Relaxed point defects in HfTi7N8 (Fm-3m)

Each is one defect in a periodic cell, named by the atoms that it adds and removes. Nearby atoms may have rearranged, and its site needn't be the most stable one. Unless it was free, the lattice is the bulk crystal's, which may come from another functional.

One Ti vacancy (Hf6N48Ti41), relaxed in r2SCAN:
95
Lattice="8.5538 4.2769 -4.2769 4.2769 -8.5538 -4.2769 -8.5538 4.2769 -4.2769" pbc="T T T"
N 2.145 -2.127 -10.686
Ti 2.188 0.063 -10.68
N 2.066 2.139 -10.693
Ti 2.184 4.217 -10.7
N 4.279 -0.085 -10.648
N 8.556 -2.169 -8.557
Ti 2.155 -2.136 -8.557
N 4.279 -2.101 -8.56
Ti 6.402 -2.141 -8.56
N -2.174 -0.001 -8.553
Hf 0 0 -8.554
N 2.174 0.001 -8.555
Ti 4.279 0.045 -8.599
N 6.382 0.001 -8.555
Ti 2.188 2.127 -8.617
N 0.002 2.167 -8.558
Ti 0.002 4.264 -8.565
N 2.106 4.272 -8.561
N 0.003 6.394 -8.551
N -2.106 -4.272 -8.546
Ti -0.002 -4.264 -8.542
Ti 8.555 -4.265 -8.541
N 10.66 -4.269 -8.549
Hf -4.277 -4.222 -8.498
N -0.002 -2.167 -8.55
Ti -2.188 -2.127 -8.491
Ti 10.738 -2.13 -8.494
N 4.279 2.094 -8.468
N 4.279 0.006 -6.452
N -4.279 0.085 -6.46
N 0.005 4.253 -6.456
N 6.409 -6.409 -6.404
N -0.002 -4.28 -6.446
Ti 2.152 -4.283 -6.418
N 4.275 -4.283 -6.378
Ti 6.399 -4.28 -6.412
N 8.556 -4.273 -6.444
Ti -2.184 -4.217 -6.407
N -2.066 -2.139 -6.414
Ti 0.065 -2.143 -6.41
N 2.165 -2.139 -6.415
Ti 4.277 -2.138 -6.415
N 6.389 -2.138 -6.416
Ti 8.489 -2.133 -6.42
Ti -2.188 -0.063 -6.427
N -0.002 -0.004 -6.387
Ti 2.155 0.003 -6.418
Ti 6.402 0.006 -6.412
N 8.556 0.003 -6.385
N -2.145 2.127 -6.421
Ti 0 2.147 -6.406
N 2.145 2.132 -6.427
N 6.415 2.143 -6.415
Ti -4.283 2.198 -6.401
Ti 4.283 2.153 -6.356
N -4.282 4.301 -6.374
Ti -2.138 4.277 -6.415
Ti 2.147 4.258 -6.423
N 4.28 4.274 -6.394
Ti 0.006 6.356 -6.43
N 2.138 6.415 -6.42
N 4.275 -6.371 -4.362
Hf 0 -4.277 -4.277
N 2.172 -4.278 -4.276
N 4.275 -2.176 -4.271
Ti -2.184 -2.147 -4.337
N -0.002 -2.108 -4.274
Ti 2.152 -2.135 -4.27
Ti 6.399 -2.141 -4.274
Hf -4.277 -0.055 -4.332
N -2.106 -0.007 -4.281
Ti -0.002 -0.012 -4.289
N 2.103 0 -4.274
Hf 4.277 0.006 -4.271
N 6.451 0.003 -4.277
Ti -6.415 2.138 -4.277
Ti -2.147 2.131 -4.295
N -0.005 2.097 -4.301
Ti 2.138 2.138 -4.277
Ti 6.424 2.146 -4.258
N -4.28 2.16 -4.279
N 4.282 2.179 -4.253
N -2.174 4.274 -4.277
Hf 0 4.271 -4.283
N 2.174 4.277 -4.28
Ti 4.275 -4.322 -4.232
N -0.003 0.002 -2.16
Ti -0.006 2.124 -2.198
Ti 0 -2.128 -2.128
N 2.138 -2.139 -2.134
Ti -2.138 0 -2.138
Ti 2.129 0.019 -2.131
Ti -4.277 2.128 -2.149
N -2.138 2.134 -2.138
Ti 4.277 2.129 -2.147

One Hf vacancy (Hf5N48Ti42), relaxed in r2SCAN:
95
Lattice="8.5538 4.2769 -4.2769 4.2769 -8.5538 -4.2769 -8.5538 4.2769 -4.2769" pbc="T T T"
Ti 2.219 0 -10.777
N 2.145 2.133 -10.699
N 4.279 0 -10.637
Ti -2.219 -2.223 -8.553
N -0.008 -2.178 -8.565
N 8.563 -2.171 -8.56
Ti 2.157 -2.136 -8.551
N 4.279 -2.097 -8.568
N -2.179 -0.021 -8.561
Hf 0 -0.005 -8.558
N 2.179 -0.007 -8.575
N 6.38 0.004 -8.562
Ti 2.151 2.12 -8.555
N 4.283 2.103 -8.563
N 0.007 2.156 -8.567
Ti 0.004 4.218 -8.559
N 2.103 4.285 -8.558
N 0.003 6.36 -8.554
Ti 10.767 -2.219 -8.55
Ti 6.401 -2.132 -8.545
Ti 4.281 0.005 -8.495
Ti -2.213 -4.273 -6.496
N 8.562 -4.288 -6.455
Ti -4.277 -2.22 -6.497
N -4.283 -0.009 -6.451
N 0.002 4.291 -6.456
Ti 0.004 6.499 -6.499
N -0.009 -4.283 -6.448
Ti 2.153 -4.268 -6.409
N 4.275 -4.291 -6.374
Ti 6.397 -4.274 -6.413
Ti 0.004 -2.155 -6.44
Ti 8.55 -2.163 -6.432
N -2.145 -2.145 -6.421
N 2.139 -2.136 -6.413
Ti 4.277 -2.125 -6.402
N 6.415 -2.136 -6.413
Ti -2.151 -0.002 -6.433
N -0.007 -0.014 -6.398
Ti 2.138 0 -6.415
N 4.284 0.014 -6.432
Ti 6.428 0.002 -6.397
N 8.56 0.009 -6.38
N -2.138 2.136 -6.417
Ti 0 2.125 -6.428
N 2.138 2.136 -6.418
N 6.422 2.145 -6.41
Ti -4.273 2.163 -6.399
Ti 4.273 2.155 -6.391
N -4.285 4.288 -6.376
Ti -2.12 4.274 -6.418
Ti 2.124 4.268 -6.422
N 4.286 4.283 -6.383
N -2.13 6.422 -6.422
N 2.133 6.421 -6.421
Ti 6.49 4.273 -6.335
N 4.274 -6.36 -4.276
Hf 0 -4.276 -4.276
N 2.174 -4.285 -4.273
Ti 4.273 -4.218 -4.272
N 4.27 -2.156 -4.263
Ti -2.138 -2.138 -4.277
N -0.006 -2.103 -4.268
Ti 2.126 -2.12 -4.275
Ti 6.415 -2.138 -4.277
Hf -4.277 -0.001 -4.278
N -2.103 -0.004 -4.269
Ti -0.004 -0.005 -4.336
N 2.097 0.007 -4.256
Hf 4.277 0.005 -4.272
N 6.456 0.021 -4.27
Ti -2.124 2.132 -4.286
N -0.002 2.097 -4.263
Ti 2.12 2.136 -4.28
Ti -6.49 2.219 -4.281
N -4.286 2.171 -4.271
N 4.285 2.178 -4.266
Ti 6.496 2.223 -4.277
N -6.364 4.276 -4.276
Ti -4.22 4.271 -4.271
N -2.156 4.276 -4.276
Hf 0 4.277 -4.277
N 2.156 4.277 -4.277
Ti 4.22 4.282 -4.282
N 6.364 4.278 -4.278
N -0.003 0 -2.194
Ti 2.138 -4.277 -2.138
Ti 0 -2.057 -2.057
N 2.132 -2.133 -2.132
Ti 2.058 0 -2.054
Ti -4.277 2.138 -2.138
N -2.133 2.132 -2.132
Ti -0.004 2.055 -2.055
N 2.13 2.132 -2.132
Ti 4.277 2.138 -2.138
